Relaxed structures from a DFT study of interstitial H in amorphous Ga-Zn oxide (Ga:Zn = 1:5)

They can include metastable forms and reference structures, such as a clean host or a free molecule. Learned potentials proposed many of the starting structures, and made any amorphous part.

A periodic cell (Ga12HO78Zn60, charge +1), relaxed in r2SCAN:
151
Lattice="12.244 0 0 0 12.244 0 0 0 12.244" pbc="T T T"
Zn 8.852 11.725 0.002
O 2.769 9.807 0.094
Ga 0.945 3.56 0.233
Zn 7.759 2.474 0.3
O 10.241 9.9 0.257
Zn 5.674 10.273 0.334
O 7.57 10.33 0.253
O 5.003 12.139 0.267
Ga 3.823 8.3 0.353
O 0.006 0.34 0.647
O 0.918 5.334 0.671
Ga 8.739 8.978 0.739
O 9.541 2.414 0.996
Zn 5.871 4.442 1.127
Zn 2.761 5.808 1.163
Zn 11.497 6.253 1.326
O 9.694 5.595 1.498
Zn 11.201 11.187 1.476
O 5.191 8.867 1.665
Zn 5.642 0.792 1.832
O 0.437 2.823 1.818
O 4.094 4.648 1.817
O 0.283 9.782 1.768
Ga 1.062 1.098 1.903
O 3.008 1.325 1.883
O 6.415 2.551 1.932
O 2.694 7.663 1.902
Zn 2.195 9.775 1.935
O 9.469 11.939 2.03
Ga 9.541 1.486 2.549
O 6.481 5.933 2.51
O 8.289 8.954 2.587
Zn 6.583 7.867 2.688
Zn 3.397 3.062 2.753
Zn 8.433 5.614 2.896
Zn 8.002 10.96 2.93
O 6.085 11.593 3.013
O 12.15 6.861 3.072
Zn 11.976 8.872 3.302
Zn 5.017 9.948 3.31
O 1.038 0.234 3.513
Zn 4.907 5.343 3.53
O 3.165 10.461 3.496
Zn 2.975 0.168 3.598
Zn 0.056 3.561 3.572
Zn 1.874 7.127 3.562
O 10.816 2.056 3.748
O 8.142 1.494 3.781
Ga 6.814 2.838 3.854
O 1.974 3.73 3.939
O 5.004 3.399 4.133
O 7.961 4.232 4.335
Zn 10.8 6.439 4.417
O 8.842 6.748 4.473
O 5.991 8.639 4.482
Zn 9.027 8.691 4.496
O 3.449 6.219 4.567
Zn 11.996 0.846 4.759
Zn 9.659 3.336 4.843
O 11.162 4.542 4.79
O 1.23 8.535 4.795
O 10.859 9.113 4.782
Zn 6.3 0.027 4.881
O 4.225 0.802 4.872
O 8.057 11.173 4.911
Zn 2.604 9.779 5.218
Ga 2.574 4.748 5.301
Zn 9.047 0.564 5.391
Zn 4.818 7.48 5.582
Zn 7.66 5.7 5.692
O 6.545 2.096 5.801
Ga 4.682 2.339 5.862
Zn 6.948 9.73 5.898
O 10.764 12.129 5.947
Ga 12.191 8.513 6.146
O 0.441 1.756 6.353
O 11.265 6.89 6.364
O 3.752 8.824 6.394
O 5.689 11.109 6.405
O 9.328 2.301 6.458
O 3.619 3.718 6.492
O 5.855 6.113 6.529
Zn 3.904 11.9 6.486
O 8.651 9.046 6.597
O 1.32 4.901 6.668
Zn 11.59 4.941 6.668
Zn 9.986 10.545 6.771
O 2.132 11.203 6.762
Zn 1.708 2.906 7.132
Zn 0.231 11.938 7.135
Ga 7.668 2.383 7.313
Zn 9.664 7.454 7.302
O 11.85 9.98 7.25
O 4.522 1.217 7.527
Zn 11.041 2.013 7.507
O 8.448 5.998 7.472
Zn 4.571 5.094 7.633
H 2.327 10.753 7.617
O 1.119 7.954 7.84
Ga 2.938 8.43 7.973
Zn 6.073 12.164 7.987
O 7.763 0.751 8.085
O 10.887 3.924 8.153
Zn 1.579 6.072 8.195
Zn 6.797 6.785 8.229
O 3.503 6.716 8.391
O 7.4 3.605 8.622
O 11.864 0.632 8.754
Zn 9.034 4.649 8.767
O 9.557 10.957 8.786
O 2.059 2.559 8.931
Zn 11.999 8.946 8.94
Zn 8.525 9.415 8.867
O 6.822 8.638 8.987
O 10.189 8.155 9.082
O 3.259 9.831 9.093
Zn 3.695 1.523 9.238
O 4.351 4.401 9.411
Zn 8.739 0.372 9.629
Zn 5.158 9.656 9.571
O 5.827 11.441 9.724
O 1.076 5.277 9.867
Zn 11.184 11.377 9.887
Zn 0.896 1.398 10.003
Zn 11.57 4.329 9.951
O 6.273 6.114 9.985
Zn 6.115 3.879 10.134
Zn 2.63 3.969 10.136
Zn 4.352 6.289 10.172
O 0.329 10.095 10.406
O 9.848 5.213 10.475
O 2.499 0.377 10.572
O 4.993 2.035 10.645
Zn 10.158 7.165 10.71
Zn 2.289 10.678 10.658
Zn 6.846 7.73 10.888
O 10.103 0.289 10.999
Ga 5.905 0.491 10.983
O 12.109 2.838 11.119
Zn 1.19 6.567 11.309
O 5.21 8.717 11.314
O 7.619 0.917 11.41
O 3.166 6.769 11.624
O 11.761 7.364 11.838
O 2.624 3.182 11.905
O 7.098 4.204 11.926
O 8.483 7.5 11.876
Zn 3.411 1.365 12.048
Zn 10.924 1.639 12.113
Zn 8.73 5.308 12.113
Zn 12.069 9.256 12.11

A periodic cell (Ga12HO78Zn60, charge +1), relaxed in HSE06:
151
Lattice="12.244 0 0 0 12.244 0 0 0 12.244" pbc="T T T"
Zn 8.848 11.725 0.017
O 2.771 9.803 0.092
Ga 0.94 3.558 0.231
O 7.571 10.317 0.216
Zn 7.761 2.475 0.292
Ga 3.82 8.304 0.349
O 10.238 9.899 0.28
Zn 5.679 10.269 0.334
O 5.013 12.14 0.277
O 12.241 0.351 0.666
O 0.921 5.329 0.665
Ga 8.733 8.984 0.738
O 9.537 2.403 0.997
Zn 5.883 4.433 1.142
Zn 2.772 5.805 1.142
Zn 11.496 6.247 1.32
O 9.691 5.588 1.496
Zn 11.202 11.191 1.483
O 5.184 8.872 1.664
Zn 5.666 0.784 1.835
O 0.441 2.833 1.819
O 4.095 4.639 1.811
O 0.283 9.783 1.774
Ga 1.054 1.11 1.912
O 2.994 1.326 1.883
O 6.428 2.548 1.94
O 2.704 7.655 1.9
Zn 2.195 9.767 1.929
O 9.461 11.942 2.038
Ga 9.54 1.486 2.549
O 6.479 5.935 2.514
O 8.281 8.959 2.581
Zn 3.385 3.065 2.749
Zn 6.571 7.873 2.691
Zn 8.43 5.612 2.897
Zn 8.011 10.962 2.957
O 6.093 11.594 3.028
O 12.153 6.847 3.07
Zn 11.984 8.848 3.296
Zn 5.015 9.951 3.31
O 1.033 0.246 3.514
Zn 4.9 5.327 3.522
O 3.162 10.46 3.498
Zn 2.969 0.164 3.589
Zn 0.056 3.568 3.571
Zn 1.881 7.124 3.559
O 10.814 2.054 3.744
O 8.151 1.504 3.786
Ga 6.82 2.84 3.857
O 1.974 3.734 3.945
O 5.012 3.391 4.131
O 7.958 4.231 4.341
Zn 10.808 6.435 4.425
O 8.849 6.741 4.469
O 5.991 8.642 4.486
Zn 9.026 8.678 4.495
O 3.451 6.208 4.567
Zn 11.996 0.856 4.764
Zn 9.655 3.328 4.841
O 11.157 4.537 4.792
O 1.226 8.526 4.794
O 10.86 9.088 4.77
Zn 6.297 0.028 4.895
O 4.212 0.809 4.871
O 8.058 11.183 4.93
Zn 2.588 9.776 5.216
Ga 2.581 4.743 5.303
Zn 9.058 0.572 5.391
Zn 4.813 7.482 5.584
Zn 7.661 5.707 5.695
O 6.544 2.092 5.803
Ga 4.685 2.336 5.854
Zn 6.942 9.741 5.904
O 10.77 12.123 5.944
Ga 12.185 8.511 6.136
O 0.448 1.753 6.36
O 11.275 6.887 6.369
O 3.741 8.822 6.388
O 5.68 11.115 6.412
O 9.326 2.3 6.464
O 3.631 3.718 6.484
O 5.856 6.122 6.535
Zn 3.898 11.918 6.487
O 8.649 9.043 6.59
O 1.334 4.897 6.67
Zn 11.604 4.936 6.66
Zn 9.983 10.545 6.775
O 2.135 11.197 6.758
Zn 1.716 2.906 7.136
Zn 0.228 11.933 7.139
O 11.845 9.97 7.24
Ga 7.67 2.381 7.313
Zn 9.671 7.454 7.296
O 4.517 1.226 7.524
Zn 11.049 2.011 7.507
O 8.451 6.005 7.471
Zn 4.567 5.095 7.633
H 2.338 10.749 7.606
O 1.123 7.958 7.838
Ga 2.936 8.434 7.966
Zn 6.066 12.179 7.989
O 7.754 0.762 8.096
O 10.894 3.923 8.149
Zn 1.585 6.08 8.192
Zn 6.803 6.794 8.229
O 3.504 6.724 8.384
O 7.408 3.607 8.613
O 11.87 0.629 8.756
Zn 9.043 4.65 8.757
O 9.549 10.961 8.782
O 2.068 2.559 8.931
Zn 12.001 8.945 8.931
Zn 8.541 9.402 8.868
O 6.825 8.645 8.989
O 10.19 8.153 9.081
O 3.257 9.826 9.086
Zn 3.696 1.514 9.243
O 4.353 4.415 9.418
Zn 8.722 0.36 9.639
Zn 5.159 9.667 9.58
O 5.806 11.457 9.724
Zn 11.572 4.327 9.947
O 1.077 5.28 9.86
Zn 11.172 11.384 9.884
Zn 0.903 1.404 10
O 6.275 6.122 9.982
Zn 6.124 3.902 10.125
Zn 2.633 3.966 10.137
Zn 4.353 6.304 10.162
O 0.314 10.092 10.403
O 9.853 5.217 10.469
O 2.495 0.372 10.574
O 4.984 2.031 10.652
Zn 10.158 7.166 10.713
Zn 2.279 10.671 10.653
Zn 6.846 7.739 10.883
O 10.093 0.285 11.005
Ga 5.897 0.494 10.99
O 12.107 2.84 11.121
Zn 1.189 6.555 11.309
O 5.206 8.715 11.316
O 7.61 0.911 11.415
O 3.17 6.774 11.623
O 11.765 7.366 11.835
O 2.612 3.179 11.905
O 7.099 4.204 11.926
O 8.485 7.507 11.877
Zn 3.405 1.365 12.045
Zn 10.921 1.636 12.109
Zn 8.734 5.31 12.106
Zn 12.057 9.256 12.113

A periodic cell (Ga12HO78Zn60, charge +1), relaxed in r2SCAN:
151
Lattice="12.244 0 0 0 12.244 0 0 0 12.244" pbc="T T T"
O 2.763 9.758 0.045
Ga 0.962 3.538 0.222
Ga 3.83 8.273 0.314
O 10.206 9.94 0.275
O 4.993 12.202 0.283
Zn 7.692 2.385 0.403
O 0.074 0.301 0.701
O 0.872 5.314 0.656
Ga 8.709 8.977 0.708
Zn 5.807 10.515 0.765
O 9.535 2.359 0.952
Zn 2.738 5.775 1.13
Zn 5.849 4.374 1.154
Zn 11.466 6.209 1.313
O 9.691 5.514 1.512
Zn 11.218 11.2 1.534
O 5.218 8.836 1.57
O 0.269 9.755 1.748
O 3.112 1.406 1.766
O 0.522 2.769 1.806
O 4.082 4.657 1.823
Ga 1.229 1.056 1.902
O 2.721 7.65 1.892
Zn 2.186 9.785 1.893
O 6.327 2.482 1.959
O 9.444 11.916 2.044
Zn 5.116 0.835 2.072
Ga 9.521 1.483 2.533
O 6.486 5.934 2.496
O 8.252 9.006 2.553
Zn 6.597 7.854 2.666
Zn 3.402 3.066 2.788
O 6.006 11.421 2.804
Zn 8.412 5.561 2.889
Zn 7.962 11.021 2.984
O 12.126 6.813 3.05
Zn 11.968 8.803 3.263
Zn 4.892 9.807 3.317
O 1.024 0.269 3.527
Zn 4.912 5.358 3.517
Zn 1.871 7.068 3.518
O 3.114 10.444 3.455
Zn 0.059 3.504 3.56
O 10.796 2.077 3.709
O 8.137 1.506 3.773
Ga 6.775 2.807 3.877
O 1.966 3.729 3.941
O 5.007 3.462 4.151
O 7.947 4.211 4.344
Zn 2.702 0.016 4.359
Zn 10.789 6.377 4.399
O 8.838 6.737 4.445
O 4.391 0.885 4.532
O 5.975 8.609 4.468
Zn 9.031 8.664 4.451
O 3.448 6.207 4.57
Zn 11.902 0.82 4.722
O 10.844 9.157 4.733
O 11.153 4.502 4.795
O 1.184 8.429 4.764
Zn 5.966 12.012 4.824
Zn 9.638 3.298 4.856
O 7.8 11.248 4.945
Zn 2.477 9.741 5.168
Ga 2.594 4.721 5.303
Zn 8.908 0.568 5.388
Zn 4.776 7.471 5.562
Zn 7.65 5.683 5.676
Ga 4.65 2.234 5.821
O 6.518 2.161 5.885
Zn 6.908 9.689 5.947
O 10.662 12.175 5.919
Ga 12.149 8.517 6.098
O 2.123 11.434 6.151
O 0.401 1.814 6.261
O 11.258 6.887 6.344
O 3.691 8.825 6.341
O 9.282 2.269 6.493
O 3.618 3.653 6.479
O 5.86 6.154 6.533
O 8.666 9.078 6.549
O 5.546 10.965 6.541
O 1.339 4.922 6.662
Zn 11.61 4.915 6.653
Zn 10.012 10.577 6.759
Zn 0.421 11.91 7.025
Zn 1.673 2.886 7.109
O 11.872 9.998 7.201
Zn 3.69 11.279 7.242
Zn 9.659 7.476 7.264
O 4.366 1.102 7.444
Zn 11.041 1.941 7.446
Ga 7.645 2.429 7.356
O 8.46 6.014 7.448
Zn 4.579 5.117 7.583
Zn 6.02 0.045 7.834
O 1.122 7.984 7.852
Ga 2.917 8.474 7.941
O 10.903 3.883 8.13
Zn 1.571 6.106 8.166
Zn 6.825 6.782 8.227
O 7.613 0.844 8.28
O 3.513 6.765 8.409
O 7.431 3.672 8.645
O 12.002 0.585 8.65
Zn 9.091 4.657 8.729
O 9.564 11.01 8.75
O 2.098 2.662 8.914
Zn 11.994 8.964 8.906
Zn 8.592 9.429 8.884
O 3.384 10 8.898
Zn 4.007 2.195 9.006
O 6.881 8.662 9.013
O 10.19 8.162 9.068
O 4.366 4.284 9.281
Zn 5.221 9.571 9.594
Zn 8.786 0.41 9.656
O 5.369 11.604 9.729
O 1.008 5.345 9.832
Zn 11.243 11.424 9.81
H 4.403 11.788 9.783
Zn 1.037 1.379 9.91
Zn 11.582 4.259 9.935
O 6.28 6.078 9.956
Zn 2.583 4.154 10.111
Zn 6.182 4.011 10.16
Zn 4.385 6.497 10.179
O 0.325 10.084 10.39
O 9.871 5.186 10.468
O 2.548 0.341 10.58
O 5.063 2.129 10.651
Zn 10.153 7.132 10.689
Zn 2.216 10.715 10.713
Zn 6.885 7.685 10.927
O 10.168 0.279 10.983
Ga 5.921 0.598 11.09
O 12.159 2.785 11.094
O 5.077 8.38 11.108
Zn 1.128 6.585 11.321
O 7.663 0.845 11.412
O 3.082 6.713 11.614
O 2.651 3.307 11.837
Zn 3.396 1.484 11.929
O 11.709 7.379 11.855
O 8.51 7.457 11.891
O 7.114 4.155 11.973
Zn 11.001 1.594 12.141
Zn 8.773 5.2 12.118
Zn 12.017 9.271 12.098
O 7.529 10.234 12.238
Zn 8.904 11.646 12.224

A periodic cell (Ga12HO78Zn60, charge +1), relaxed in HSE06:
151
Lattice="12.244 0 0 0 12.244 0 0 0 12.244" pbc="T T T"
O 2.769 9.756 0.046
O 7.53 10.244 0.007
Ga 0.956 3.538 0.219
Ga 3.827 8.273 0.312
O 10.201 9.942 0.294
O 4.996 12.202 0.287
Zn 7.685 2.38 0.396
O 0.066 0.32 0.72
O 0.873 5.31 0.651
Ga 8.703 8.986 0.709
Zn 5.807 10.515 0.771
O 9.524 2.351 0.954
Zn 2.747 5.77 1.11
Zn 5.861 4.366 1.169
Zn 11.466 6.207 1.31
O 9.688 5.51 1.509
Zn 11.22 11.207 1.537
O 5.21 8.838 1.57
O 0.268 9.759 1.749
O 3.106 1.409 1.765
O 0.531 2.781 1.808
O 4.082 4.652 1.818
Ga 1.226 1.07 1.911
O 2.727 7.639 1.888
Zn 2.185 9.78 1.889
O 6.332 2.48 1.967
Zn 5.113 0.834 2.071
O 9.44 11.923 2.051
Ga 9.518 1.485 2.534
O 6.484 5.936 2.5
O 8.245 9.003 2.55
Zn 6.585 7.858 2.669
Zn 3.394 3.071 2.786
O 6.002 11.423 2.812
Zn 8.41 5.565 2.891
O 12.129 6.805 3.049
Zn 7.958 11.018 2.985
Zn 11.977 8.786 3.253
Zn 4.888 9.81 3.313
O 1.029 0.288 3.531
Zn 4.905 5.347 3.509
Zn 1.878 7.071 3.518
O 3.108 10.434 3.46
Zn 0.059 3.515 3.558
O 10.793 2.081 3.703
O 8.142 1.518 3.777
Ga 6.779 2.812 3.881
O 1.966 3.736 3.947
O 5.014 3.459 4.151
O 7.946 4.213 4.348
Zn 2.702 0.005 4.364
Zn 10.798 6.378 4.408
O 8.845 6.734 4.443
Zn 9.028 8.658 4.45
O 4.387 0.891 4.535
O 5.97 8.612 4.471
O 3.451 6.202 4.574
Zn 11.903 0.839 4.723
O 10.845 9.132 4.716
O 11.148 4.501 4.796
O 1.182 8.425 4.765
Zn 5.973 12.025 4.826
Zn 9.635 3.294 4.853
O 7.808 11.251 4.942
Zn 2.471 9.737 5.173
Ga 2.603 4.719 5.304
Zn 8.922 0.568 5.381
Zn 4.773 7.475 5.567
Zn 7.653 5.691 5.677
Ga 4.656 2.233 5.818
O 6.52 2.162 5.886
Zn 6.908 9.703 5.942
O 10.672 12.161 5.908
Ga 12.136 8.52 6.079
O 2.122 11.428 6.156
O 0.406 1.813 6.268
O 3.689 8.829 6.345
O 11.268 6.888 6.351
O 9.286 2.265 6.493
O 3.627 3.652 6.471
O 5.861 6.16 6.537
O 8.666 9.077 6.546
O 5.551 10.979 6.538
Zn 11.625 4.912 6.644
O 1.354 4.921 6.663
Zn 10.011 10.58 6.773
Zn 0.411 11.905 7.023
Zn 1.683 2.89 7.109
O 11.866 9.983 7.194
Zn 3.693 11.273 7.238
Zn 9.665 7.475 7.261
O 4.368 1.107 7.441
Zn 11.05 1.946 7.446
Ga 7.652 2.421 7.352
O 8.464 6.018 7.448
Zn 4.58 5.117 7.585
Zn 6.014 0.057 7.837
O 1.133 7.99 7.864
Ga 2.92 8.477 7.942
O 10.909 3.886 8.125
Zn 1.579 6.115 8.164
Zn 6.829 6.788 8.224
O 7.615 0.842 8.271
O 3.519 6.771 8.405
O 7.444 3.662 8.637
O 12.001 0.582 8.652
Zn 9.098 4.656 8.721
O 9.554 11.009 8.754
O 2.103 2.658 8.912
Zn 11.996 8.959 8.9
Zn 8.605 9.413 8.888
O 3.395 9.995 8.894
Zn 4.009 2.199 9.002
O 6.885 8.664 9.016
O 10.192 8.155 9.069
O 4.368 4.285 9.284
Zn 5.226 9.569 9.603
Zn 8.769 0.4 9.664
O 5.366 11.602 9.731
O 1.013 5.344 9.823
Zn 11.23 11.432 9.811
H 4.404 11.775 9.78
Zn 1.039 1.382 9.905
Zn 11.584 4.263 9.93
O 6.278 6.08 9.948
Zn 6.192 4.018 10.149
Zn 2.581 4.145 10.111
Zn 4.387 6.509 10.173
O 0.308 10.083 10.39
O 9.872 5.188 10.464
O 2.53 0.335 10.592
O 5.053 2.118 10.65
Zn 10.146 7.132 10.698
Zn 2.198 10.713 10.724
Zn 6.884 7.678 10.922
O 10.156 0.278 10.989
Ga 5.908 0.594 11.091
O 12.152 2.793 11.098
O 5.078 8.376 11.114
Zn 1.127 6.571 11.319
O 7.647 0.841 11.406
O 3.084 6.718 11.61
O 2.639 3.305 11.836
Zn 3.388 1.484 11.926
O 11.713 7.379 11.851
O 8.508 7.475 11.891
O 7.113 4.15 11.971
Zn 10.995 1.596 12.137
Zn 8.785 5.177 12.114
Zn 12 9.268 12.101
Zn 8.901 11.656 12.24

A periodic cell (Ga12HO78Zn60, charge +1), relaxed in r2SCAN:
151
Lattice="12.244 0 0 0 12.244 0 0 0 12.244" pbc="T T T"
Zn 8.844 11.637 -0.001
O 7.552 10.204 0.127
Ga 0.928 3.502 0.217
O 2.712 9.702 0.183
O 4.966 12.032 0.203
Zn 7.72 2.396 0.347
O 10.234 9.859 0.331
Zn 5.674 10.25 0.417
Ga 3.724 8.19 0.548
O 0.846 5.282 0.632
O 0.02 0.306 0.744
Ga 8.724 8.925 0.762
O 9.535 2.373 0.994
Zn 2.728 5.605 1.103
Zn 5.868 4.365 1.157
Zn 11.489 6.245 1.326
O 9.679 5.625 1.501
Zn 11.172 11.178 1.54
O 5.172 8.822 1.694
Zn 5.246 0.782 1.848
O 3.145 1.308 1.81
O 0.597 2.767 1.837
O 4.103 4.557 1.836
O 0.301 9.805 1.795
Ga 1.224 1.034 1.899
O 6.351 2.467 1.928
O 2.763 7.392 1.954
Zn 2.179 10.076 1.967
O 9.413 11.893 2.062
Ga 9.505 1.45 2.55
O 6.451 5.934 2.531
O 8.247 8.97 2.619
Zn 3.402 2.986 2.796
Zn 6.557 7.858 2.761
Zn 8.407 5.628 2.878
O 6.015 11.534 2.872
Zn 7.929 10.972 2.964
O 12.153 6.841 3.065
Zn 12.028 8.827 3.297
Zn 4.948 9.925 3.327
O 1.01 0.257 3.534
Zn 4.862 5.329 3.518
Zn 0.095 3.49 3.571
Zn 1.883 7.075 3.587
O 3.13 10.451 3.566
O 10.805 2.064 3.695
O 8.113 1.474 3.796
Ga 6.803 2.827 3.825
O 2.001 3.678 3.98
O 4.996 3.36 4.15
Zn 2.686 0.028 4.332
O 7.954 4.233 4.276
Zn 10.817 6.417 4.414
O 8.857 6.733 4.477
O 5.943 8.66 4.539
Zn 9.052 8.669 4.501
O 3.467 6.181 4.634
Zn 6.156 0.028 4.713
Zn 11.88 0.805 4.744
Zn 9.669 3.364 4.753
O 11.205 4.532 4.763
O 1.243 8.449 4.828
O 10.883 9.122 4.755
O 4.368 0.723 4.956
O 7.781 11.283 4.986
Ga 2.582 4.706 5.334
Zn 2.562 9.72 5.331
Zn 8.908 0.612 5.492
Zn 4.787 7.464 5.628
Zn 7.66 5.672 5.672
O 6.602 2.235 5.859
Ga 4.744 2.336 5.881
Zn 6.906 9.749 5.954
O 10.648 12.186 5.967
Ga 12.173 8.52 6.134
O 2.166 11.449 6.218
O 0.426 1.763 6.283
O 9.373 2.427 6.412
O 11.279 6.882 6.376
O 3.623 3.668 6.52
O 5.869 6.093 6.545
O 3.741 8.787 6.513
O 8.686 9.094 6.541
O 1.31 4.867 6.679
Zn 11.573 4.893 6.653
Zn 10.026 10.594 6.845
Zn 3.914 11.803 6.813
O 5.612 10.829 6.964
Zn 1.662 2.868 7.142
Zn 0.454 11.914 7.084
O 11.902 10.006 7.228
Ga 7.757 2.512 7.316
Zn 9.654 7.475 7.266
Zn 11.038 1.934 7.451
O 8.472 5.986 7.454
O 4.633 1.251 7.562
Zn 4.558 5.082 7.617
O 1.141 7.982 7.916
Zn 6.252 0.153 7.981
O 7.99 0.83 7.995
Ga 2.953 8.404 8.104
O 10.917 3.882 8.164
Zn 1.51 6.084 8.159
Zn 6.815 6.705 8.238
O 3.47 6.622 8.415
O 11.958 0.579 8.676
O 7.45 3.645 8.688
Zn 9.112 4.666 8.762
Zn 5.409 9.908 8.789
O 9.588 10.943 8.821
O 2.116 2.56 8.93
Zn 12.002 8.97 8.946
Zn 8.588 9.389 8.918
O 6.886 8.585 8.962
Zn 4.006 2.117 9.147
O 10.206 8.136 9.07
O 4.376 4.245 9.368
O 3.546 9.577 9.382
Zn 8.726 0.335 9.672
O 6.117 11.467 9.677
O 1.013 5.312 9.849
Zn 11.254 11.403 9.875
Zn 0.985 1.322 9.957
Zn 11.562 4.267 9.975
O 6.21 6.118 10.007
Zn 2.523 4.067 10.11
Zn 6.203 3.975 10.197
Zn 4.296 6.223 10.186
O 0.371 10.081 10.418
O 9.871 5.213 10.493
H 4.506 8.932 10.628
O 2.408 0.308 10.733
Zn 10.169 7.163 10.72
Zn 2.35 10.649 10.739
O 5.065 2.025 10.75
Zn 6.822 7.791 10.844
O 10.137 0.225 11.026
Ga 5.922 0.42 11.008
O 12.12 2.763 11.105
Zn 1.156 6.573 11.326
O 7.649 0.863 11.427
O 5.098 8.653 11.378
O 3.13 6.718 11.63
Zn 3.403 1.442 11.943
O 2.638 3.289 11.866
O 11.749 7.392 11.861
O 8.445 7.472 11.854
O 7.124 4.18 11.974
Zn 10.949 1.569 12.147
Zn 8.732 5.303 12.118
Zn 12.086 9.283 12.134

A periodic cell (Ga12HO78Zn60, charge +1), relaxed in HSE06:
151
Lattice="12.244 0 0 0 12.244 0 0 0 12.244" pbc="T T T"
Zn 8.832 11.648 0.018
O 7.548 10.208 0.136
Ga 0.915 3.5 0.213
O 2.723 9.695 0.191
O 4.973 12.024 0.213
Zn 7.715 2.399 0.341
O 10.227 9.859 0.351
Zn 5.668 10.238 0.41
O 0.842 5.275 0.623
Ga 3.717 8.181 0.557
O 0.006 0.328 0.768
Ga 8.716 8.931 0.764
O 9.524 2.364 0.995
Zn 2.735 5.59 1.078
Zn 5.877 4.357 1.168
Zn 11.487 6.237 1.321
O 9.677 5.613 1.499
Zn 11.169 11.185 1.541
O 5.162 8.824 1.697
Zn 5.242 0.778 1.849
O 3.135 1.309 1.81
O 0.603 2.783 1.841
O 4.104 4.546 1.828
O 0.299 9.813 1.793
Ga 1.217 1.052 1.909
O 6.357 2.467 1.934
O 2.785 7.359 1.955
Zn 2.173 10.099 1.959
O 9.406 11.899 2.069
Ga 9.5 1.451 2.549
O 6.45 5.935 2.537
O 8.239 8.966 2.616
Zn 3.394 2.989 2.793
Zn 6.542 7.863 2.765
Zn 8.405 5.63 2.881
O 6.014 11.543 2.888
Zn 7.923 10.969 2.967
O 12.156 6.832 3.06
Zn 12.036 8.809 3.279
Zn 4.946 9.934 3.326
O 1.014 0.274 3.537
Zn 4.85 5.322 3.505
Zn 0.096 3.502 3.573
Zn 1.891 7.076 3.583
O 3.124 10.446 3.566
O 10.798 2.066 3.691
O 8.112 1.482 3.795
Ga 6.808 2.838 3.822
O 2.003 3.677 3.991
O 5.004 3.357 4.15
Zn 2.685 0.014 4.337
O 7.957 4.233 4.283
Zn 10.825 6.417 4.418
O 8.863 6.73 4.473
O 5.94 8.667 4.543
Zn 9.046 8.664 4.501
O 3.469 6.173 4.638
Zn 6.181 0.066 4.707
Zn 11.884 0.824 4.745
O 10.882 9.098 4.731
Zn 9.668 3.357 4.759
O 11.199 4.531 4.764
O 1.241 8.447 4.822
O 4.369 0.726 4.958
O 7.788 11.289 4.988
Ga 2.594 4.7 5.338
Zn 2.553 9.718 5.335
Zn 8.927 0.611 5.481
Zn 4.783 7.47 5.632
Zn 7.663 5.684 5.674
O 6.604 2.223 5.854
Ga 4.75 2.334 5.874
Zn 6.904 9.767 5.955
O 10.661 12.174 5.957
Ga 12.158 8.524 6.106
O 2.17 11.449 6.221
O 0.429 1.766 6.29
O 9.372 2.415 6.415
O 11.292 6.885 6.379
O 3.638 3.668 6.516
O 5.873 6.106 6.549
O 3.732 8.787 6.515
O 8.687 9.094 6.535
Zn 11.591 4.892 6.645
O 1.326 4.864 6.681
Zn 3.923 11.817 6.801
Zn 10.026 10.596 6.855
O 5.607 10.825 6.977
Zn 1.668 2.872 7.147
Zn 0.449 11.906 7.081
O 11.9 9.99 7.214
Ga 7.757 2.499 7.311
Zn 9.665 7.477 7.262
Zn 11.045 1.931 7.452
O 8.479 5.995 7.452
O 4.644 1.26 7.556
Zn 4.561 5.085 7.619
O 1.155 7.984 7.934
Zn 6.247 0.146 7.989
O 7.979 0.835 8.008
Ga 2.958 8.405 8.107
O 10.923 3.883 8.154
Zn 1.521 6.092 8.158
Zn 6.824 6.724 8.23
O 3.478 6.624 8.408
O 11.965 0.574 8.677
O 7.457 3.648 8.667
Zn 9.12 4.666 8.746
Zn 5.414 9.912 8.805
O 9.581 10.947 8.818
O 2.132 2.551 8.928
Zn 12.008 8.964 8.935
Zn 8.605 9.379 8.923
O 6.894 8.592 8.97
Zn 4.031 2.139 9.134
O 10.207 8.134 9.07
O 4.381 4.25 9.375
O 3.554 9.56 9.391
Zn 8.707 0.325 9.682
O 6.115 11.473 9.688
O 1.016 5.306 9.84
Zn 11.242 11.41 9.874
Zn 0.996 1.322 9.951
Zn 11.561 4.268 9.967
O 6.21 6.127 9.994
Zn 2.522 4.057 10.111
Zn 6.224 4.013 10.18
Zn 4.296 6.24 10.177
O 0.351 10.075 10.416
O 9.87 5.215 10.483
H 4.501 8.926 10.643
Zn 10.165 7.162 10.722
Zn 2.335 10.633 10.745
O 2.378 0.29 10.761
O 5.042 2.005 10.758
Zn 6.821 7.788 10.843
O 10.124 0.219 11.034
Ga 5.912 0.417 11.018
O 12.111 2.767 11.106
Zn 1.152 6.558 11.321
O 7.636 0.863 11.429
O 5.094 8.638 11.383
O 3.13 6.717 11.626
Zn 3.39 1.438 11.936
O 2.62 3.286 11.867
O 11.75 7.388 11.856
O 8.446 7.484 11.856
O 7.123 4.183 11.969
Zn 10.94 1.57 12.141
Zn 8.741 5.295 12.113
Zn 12.064 9.278 12.133
